Relaxed structures: Fm-3m Cu(100) on Pm-3m Ca3PN(100)

13 cells of Cu(100) on 4 of Ca3PN(100), with [05-1] along [001]; the film is strained by +3.2% and +3.2% in the plane and −4.8% along its normal. The learned potential PET-MAD placed the film on the substrate, for up to three pairs of terminations. DFT then relaxed up to 6 Å on each side of the interface, with the rest of the substrate held and the rest of the film rigid, and the same atoms of each slab alone.

The interface (Ca60Cu91N20P20), relaxed in r2SCAN+rVV10:
191
Lattice="0 9.3948 0 -9.3948 0 0 0 0 50.4" pbc="T T F"
Ca -1.992 2.349 7.668
Ca -1.992 7.046 7.668
P -0.387 4.691 8.032
P -0.387 9.389 8.032
Ca -7.16 4.694 9.311
Ca -7.16 9.392 9.311
Ca -9.29 2.343 9.788
Ca -9.29 7.04 9.788
N -2.506 2.345 9.922
N -2.506 7.042 9.922
N -6.971 2.348 9.958
N -6.971 7.045 9.958
Ca -2.227 4.695 10.189
Ca -2.227 9.392 10.189
Ca -4.748 2.348 10.52
Ca -4.748 7.046 10.52
Ca -7.264 2.348 12.266
Ca -7.264 7.045 12.266
P -4.595 0.002 12.442
Ca -2.212 2.346 12.364
P -4.595 4.7 12.442
Ca -2.212 7.043 12.364
P -0.056 0.003 12.47
P -0.056 4.7 12.47
Ca -7.046 0 14.668
Ca -2.349 0 14.668
N -7.046 2.349 14.668
Ca -4.697 2.349 14.668
N -2.349 2.349 14.668
Ca 0 2.349 14.668
Ca -7.046 4.697 14.668
Ca -2.349 4.697 14.668
N -7.046 7.046 14.668
Ca -4.697 7.046 14.668
N -2.349 7.046 14.668
Ca 0 7.046 14.668
P -4.697 0 17.017
P 0 0 17.017
Ca -7.046 2.349 17.017
Ca -2.349 2.349 17.017
P -4.697 4.697 17.017
P 0 4.697 17.017
Ca -7.046 7.046 17.017
Ca -2.349 7.046 17.017
Ca -7.046 0 19.365
Ca -2.349 0 19.365
N -7.046 2.349 19.365
Ca -4.697 2.349 19.365
N -2.349 2.349 19.365
Ca 0 2.349 19.365
Ca -7.046 4.697 19.365
Ca -2.349 4.697 19.365
N -7.046 7.046 19.365
Ca -4.697 7.046 19.365
N -2.349 7.046 19.365
Ca 0 7.046 19.365
P -4.697 0 21.714
P 0 0 21.714
Ca -7.046 2.349 21.714
Ca -2.349 2.349 21.714
P -4.697 4.697 21.714
P 0 4.697 21.714
Ca -7.046 7.046 21.714
Ca -2.349 7.046 21.714
Ca -7.046 0 24.063
Ca -2.349 0 24.063
N -7.046 2.349 24.063
Ca -4.697 2.349 24.063
N -2.349 2.349 24.063
Ca 0 2.349 24.063
Ca -7.046 4.697 24.063
Ca -2.349 4.697 24.063
N -7.046 7.046 24.063
Ca -4.697 7.046 24.063
N -2.349 7.046 24.063
Ca 0 7.046 24.063
P -4.748 0.014 26.231
P -9.221 0.058 26.267
Ca -6.79 2.281 26.321
P -4.77 4.647 26.279
Ca -6.79 7.085 26.349
P -9.248 4.733 26.354
Ca -2.653 2.338 26.505
Ca -2.872 7.012 26.661
Ca -0.097 7.182 28.012
Ca -0.007 2.338 28.058
Ca -6.9 4.719 28.361
Ca -6.687 9.367 28.53
N -7.104 2.34 28.648
N -7.208 7.078 28.73
N -2.222 2.422 28.841
N -2.292 7.059 28.962
Ca -4.527 2.595 29.199
Ca -2.189 0.164 29.739
Ca -1.927 4.7 29.706
Ca -4.436 7.013 29.917
Ca -7.418 2.252 30.819
Ca -7.827 6.703 30.819
P -4.916 0.505 31.135
P -5.6 4.564 31.183
Cu -5.059 2.575 32.481
Cu -3.679 4.783 32.53
Cu -3.012 1.067 32.589
Cu -2.259 6.893 32.612
Cu -6.688 0.174 32.667
Cu -1.606 3.258 32.65
Cu -7.423 4.183 32.736
Cu -0.251 5.394 32.724
Cu -4.418 8.275 32.678
Cu -0.839 9.022 32.736
Cu -5.875 6.221 32.818
Cu -9.016 1.754 32.861
Cu -8.188 7.659 33.126
Cu -4.851 0.79 34.347
Cu -6.988 2.191 34.269
Cu -3.413 2.919 34.334
Cu -1.371 1.448 34.415
Cu -9.192 3.63 34.385
Cu -5.522 4.297 34.365
Cu -2.032 5.048 34.363
Cu -4.054 6.539 34.387
Cu -2.683 8.685 34.38
Cu -8.444 0.108 34.499
Cu -7.768 5.776 34.494
Cu -0.639 7.191 34.47
Cu -6.22 7.962 34.479
Cu -6.632 0.41 36.086
Cu -3.086 1.107 36.092
Cu -8.85 1.863 36.079
Cu -5.216 2.544 36.062
Cu -1.619 3.268 36.076
Cu -7.367 3.956 36.067
Cu -3.776 4.705 36.081
Cu -0.2 5.406 36.091
Cu -5.909 6.123 36.072
Cu -2.352 6.868 36.13
Cu -8.122 7.617 36.087
Cu -4.464 8.353 36.086
Cu -0.897 9.057 36.086
Cu -8.475 0.016 37.773
Cu -4.862 0.739 37.773
Cu -1.248 1.462 37.773
Cu -7.03 2.184 37.773
Cu -3.416 2.907 37.773
Cu -9.198 3.63 37.773
Cu -5.584 4.352 37.773
Cu -1.971 5.075 37.773
Cu -7.752 5.798 37.773
Cu -4.139 6.52 37.773
Cu -0.526 7.243 37.773
Cu -6.307 7.966 37.773
Cu -2.694 8.688 37.773
Cu -6.67 0.378 39.438
Cu -3.056 1.1 39.438
Cu -8.838 1.823 39.438
Cu -5.224 2.546 39.438
Cu -1.611 3.268 39.438
Cu -7.392 3.991 39.438
Cu -3.779 4.714 39.438
Cu -0.165 5.436 39.438
Cu -5.947 6.159 39.438
Cu -2.333 6.882 39.438
Cu -8.115 7.604 39.438
Cu -4.502 8.327 39.438
Cu -0.888 9.05 39.438
Cu -8.478 0.015 41.139
Cu -4.864 0.738 41.139
Cu -1.251 1.46 41.139
Cu -7.032 2.183 41.139
Cu -3.419 2.906 41.139
Cu -9.2 3.628 41.139
Cu -5.587 4.351 41.139
Cu -1.974 5.074 41.139
Cu -7.755 5.796 41.139
Cu -4.142 6.519 41.139
Cu -0.528 7.242 41.139
Cu -6.31 7.965 41.139
Cu -2.696 8.687 41.139
Cu -6.671 0.376 42.774
Cu -3.058 1.099 42.774
Cu -8.839 1.821 42.774
Cu -5.226 2.544 42.774
Cu -1.613 3.267 42.774
Cu -7.394 3.989 42.774
Cu -3.78 4.712 42.774
Cu -0.167 5.435 42.774
Cu -5.949 6.157 42.774
Cu -2.335 6.88 42.774
Cu -8.117 7.603 42.774
Cu -4.503 8.325 42.774
Cu -0.89 9.048 42.774

The strained slab of Fm-3m Cu(100) alone (Cu91), relaxed in r2SCAN+rVV10:
91
Lattice="0 9.3948 0 -9.3948 0 0 0 0 23.04" pbc="T T F"
Cu -6.669 0.374 6.482
Cu -3.055 1.096 6.481
Cu -8.837 1.82 6.481
Cu -5.224 2.542 6.481
Cu -1.61 3.265 6.482
Cu -7.392 3.988 6.481
Cu -3.778 4.71 6.481
Cu -0.165 5.432 6.481
Cu -5.946 6.156 6.481
Cu -2.334 6.879 6.481
Cu -8.114 7.601 6.481
Cu -4.501 8.325 6.482
Cu -0.889 9.046 6.48
Cu -8.477 0.013 8.129
Cu -4.862 0.736 8.13
Cu -1.248 1.458 8.13
Cu -7.03 2.181 8.129
Cu -3.417 2.903 8.13
Cu -9.198 3.626 8.13
Cu -5.585 4.349 8.129
Cu -1.972 5.072 8.129
Cu -7.753 5.794 8.129
Cu -4.139 6.517 8.13
Cu -0.526 7.24 8.129
Cu -6.308 7.962 8.129
Cu -2.694 8.685 8.13
Cu -6.669 0.374 9.827
Cu -3.055 1.097 9.828
Cu -8.837 1.819 9.828
Cu -5.223 2.542 9.828
Cu -1.61 3.265 9.827
Cu -7.391 3.988 9.828
Cu -3.778 4.71 9.828
Cu -0.165 5.433 9.828
Cu -5.946 6.156 9.828
Cu -2.332 6.878 9.828
Cu -8.114 7.601 9.827
Cu -4.501 8.324 9.828
Cu -0.887 9.046 9.828
Cu -8.475 0.013 11.522
Cu -4.862 0.736 11.522
Cu -1.248 1.458 11.522
Cu -7.03 2.181 11.522
Cu -3.416 2.904 11.522
Cu -9.198 3.626 11.522
Cu -5.584 4.349 11.522
Cu -1.971 5.072 11.522
Cu -7.752 5.794 11.522
Cu -4.139 6.517 11.522
Cu -0.525 7.24 11.522
Cu -6.307 7.963 11.522
Cu -2.694 8.685 11.522
Cu -6.669 0.374 13.187
Cu -3.056 1.097 13.187
Cu -8.838 1.82 13.187
Cu -5.224 2.542 13.187
Cu -1.611 3.265 13.187
Cu -7.392 3.988 13.187
Cu -3.779 4.71 13.187
Cu -0.165 5.433 13.187
Cu -5.947 6.156 13.187
Cu -2.333 6.878 13.187
Cu -8.115 7.601 13.187
Cu -4.501 8.324 13.187
Cu -0.888 9.047 13.187
Cu -8.478 0.012 14.888
Cu -4.864 0.735 14.888
Cu -1.251 1.457 14.888
Cu -7.032 2.18 14.888
Cu -3.419 2.903 14.888
Cu -9.2 3.625 14.888
Cu -5.587 4.348 14.888
Cu -1.974 5.071 14.888
Cu -7.755 5.793 14.888
Cu -4.142 6.516 14.888
Cu -0.528 7.239 14.888
Cu -6.31 7.961 14.888
Cu -2.696 8.684 14.888
Cu -6.671 0.373 16.523
Cu -3.058 1.095 16.523
Cu -8.839 1.818 16.523
Cu -5.226 2.541 16.523
Cu -1.612 3.264 16.523
Cu -7.394 3.986 16.523
Cu -3.78 4.709 16.523
Cu -0.167 5.431 16.523
Cu -5.949 6.154 16.523
Cu -2.335 6.877 16.523
Cu -8.117 7.599 16.523
Cu -4.503 8.322 16.523
Cu -0.89 9.045 16.523

The interface (Ca60Cu91N20P20), relaxed in r2SCAN+rVV10:
191
Lattice="0 9.3948 0 -9.3948 0 0 0 0 50.4" pbc="T T F"
Ca -3.041 -0.001 7.575
Ca -3.041 4.697 7.575
N -2.438 2.343 7.669
N -2.438 7.041 7.669
Ca -0.342 2.348 8.038
Ca -0.342 7.045 8.038
P -9.216 0.001 9.845
P -9.216 4.698 9.845
Ca -6.713 2.347 9.86
Ca -3.012 2.346 9.865
Ca -6.713 7.044 9.86
Ca -3.012 7.044 9.865
P -4.734 4.694 10.148
P -4.734 9.392 10.148
Ca -0.01 2.345 11.953
Ca -0.01 7.043 11.953
N -7.024 2.346 12.124
Ca -7.08 4.695 12.15
Ca -2.278 4.695 12.131
N -7.024 7.044 12.124
Ca -7.08 9.393 12.15
Ca -2.278 9.392 12.131
N -2.355 2.347 12.169
N -2.355 7.044 12.169
Ca -4.696 2.343 12.434
Ca -4.696 7.04 12.434
P -4.697 0 14.505
P 0 0 14.505
Ca -7.046 2.349 14.505
Ca -2.349 2.349 14.505
P -4.697 4.697 14.505
P 0 4.697 14.505
Ca -7.046 7.046 14.505
Ca -2.349 7.046 14.505
Ca -7.046 0 16.854
Ca -2.349 0 16.854
N -7.046 2.349 16.854
Ca -4.697 2.349 16.854
N -2.349 2.349 16.854
Ca 0 2.349 16.854
Ca -7.046 4.697 16.854
Ca -2.349 4.697 16.854
N -7.046 7.046 16.854
Ca -4.697 7.046 16.854
N -2.349 7.046 16.854
Ca 0 7.046 16.854
P -4.697 0 19.202
P 0 0 19.202
Ca -7.046 2.349 19.202
Ca -2.349 2.349 19.202
P -4.697 4.697 19.202
P 0 4.697 19.202
Ca -7.046 7.046 19.202
Ca -2.349 7.046 19.202
Ca -7.046 0 21.551
Ca -2.349 0 21.551
N -7.046 2.349 21.551
Ca -4.697 2.349 21.551
N -2.349 2.349 21.551
Ca 0 2.349 21.551
Ca -7.046 4.697 21.551
Ca -2.349 4.697 21.551
N -7.046 7.046 21.551
Ca -4.697 7.046 21.551
N -2.349 7.046 21.551
Ca 0 7.046 21.551
P -4.697 0 23.9
P 0 0 23.9
Ca -7.046 2.349 23.9
Ca -2.349 2.349 23.9
P -4.697 4.697 23.9
P 0 4.697 23.9
Ca -7.046 7.046 23.9
Ca -2.349 7.046 23.9
Ca -0.004 2.041 26.036
Ca -0.004 7.351 26.015
N -7.072 2.341 26.23
Ca -7.286 4.686 26.16
Ca -2.065 4.69 26.231
N -7.059 7.044 26.193
Ca -6.756 9.391 26.245
N -2.329 2.347 26.376
Ca -4.702 6.748 26.43
N -2.326 7.036 26.39
Ca -2.687 9.39 26.401
Ca -4.705 2.614 26.453
P -9.374 9.391 28.198
P -9.393 4.667 28.262
P -4.87 0.055 28.546
Ca -7.402 2.382 28.51
Ca -7.413 6.965 28.454
P -5.047 4.68 28.574
Ca -1.841 2.342 28.659
Ca -1.802 7.026 28.675
Ca -4.907 7.098 30.45
Ca -4.9 2.348 30.477
Ca -7.71 9.312 30.564
Ca -7.752 4.741 30.656
N -7.137 7.052 30.765
N -7.125 2.352 31.13
Cu -7.296 7.074 32.627
Cu -8.104 1.569 32.652
Cu -2.244 0.599 32.809
Cu -0.89 2.826 32.81
Cu -6.444 3.372 32.756
Cu -3.014 4.175 32.818
Cu -1.567 6.351 32.837
Cu -0.174 8.55 32.822
Cu -5.089 5.573 32.904
Cu -3.605 7.82 32.911
Cu -5.674 9.285 32.889
Cu -4.285 1.993 33.073
Cu -8.9 4.939 33.077
Cu -0.381 0.979 34.435
Cu -7.661 8.943 34.364
Cu -6.255 1.652 34.531
Cu -8.372 3.114 34.54
Cu -6.943 5.272 34.466
Cu -3.33 6.004 34.539
Cu -9.083 6.811 34.506
Cu -5.524 7.435 34.477
Cu -1.844 8.178 34.547
Cu -3.988 0.183 34.595
Cu -2.527 2.397 34.584
Cu -4.792 3.836 34.556
Cu -1.251 4.555 34.575
Cu -2.19 0.584 36.211
Cu -8.025 1.289 36.195
Cu -4.411 2.022 36.196
Cu -0.764 2.751 36.224
Cu -6.585 3.484 36.207
Cu -2.989 4.204 36.233
Cu -8.746 4.946 36.182
Cu -5.15 5.658 36.203
Cu -1.504 6.382 36.208
Cu -7.299 7.11 36.167
Cu -3.689 7.795 36.213
Cu -0.038 8.565 36.199
Cu -5.871 9.241 36.182
Cu -4.043 0.228 37.891
Cu -0.43 0.951 37.891
Cu -6.211 1.673 37.891
Cu -2.598 2.396 37.891
Cu -8.379 3.119 37.891
Cu -4.766 3.841 37.891
Cu -1.153 4.564 37.891
Cu -6.934 5.287 37.891
Cu -3.321 6.009 37.891
Cu -9.102 6.732 37.891
Cu -5.489 7.455 37.891
Cu -1.875 8.177 37.891
Cu -7.657 8.9 37.891
Cu -2.238 0.589 39.556
Cu -8.019 1.312 39.556
Cu -4.406 2.035 39.556
Cu -0.792 2.757 39.556
Cu -6.574 3.48 39.556
Cu -2.96 4.203 39.556
Cu -8.742 4.925 39.556
Cu -5.128 5.648 39.556
Cu -1.515 6.371 39.556
Cu -7.296 7.093 39.556
Cu -3.683 7.816 39.556
Cu -0.07 8.539 39.556
Cu -5.851 9.261 39.556
Cu -4.046 0.227 41.257
Cu -0.433 0.95 41.257
Cu -6.214 1.672 41.257
Cu -2.6 2.395 41.257
Cu -8.382 3.118 41.257
Cu -4.769 3.84 41.257
Cu -1.155 4.563 41.257
Cu -6.937 5.286 41.257
Cu -3.323 6.008 41.257
Cu -9.105 6.731 41.257
Cu -5.491 7.454 41.257
Cu -1.878 8.176 41.257
Cu -7.659 8.899 41.257
Cu -2.239 0.588 42.892
Cu -8.021 1.31 42.892
Cu -4.407 2.033 42.892
Cu -0.794 2.756 42.892
Cu -6.575 3.478 42.892
Cu -2.962 4.201 42.892
Cu -8.743 4.924 42.892
Cu -5.13 5.646 42.892
Cu -1.517 6.369 42.892
Cu -7.298 7.092 42.892
Cu -3.685 7.814 42.892
Cu -0.071 8.537 42.892
Cu -5.853 9.26 42.892
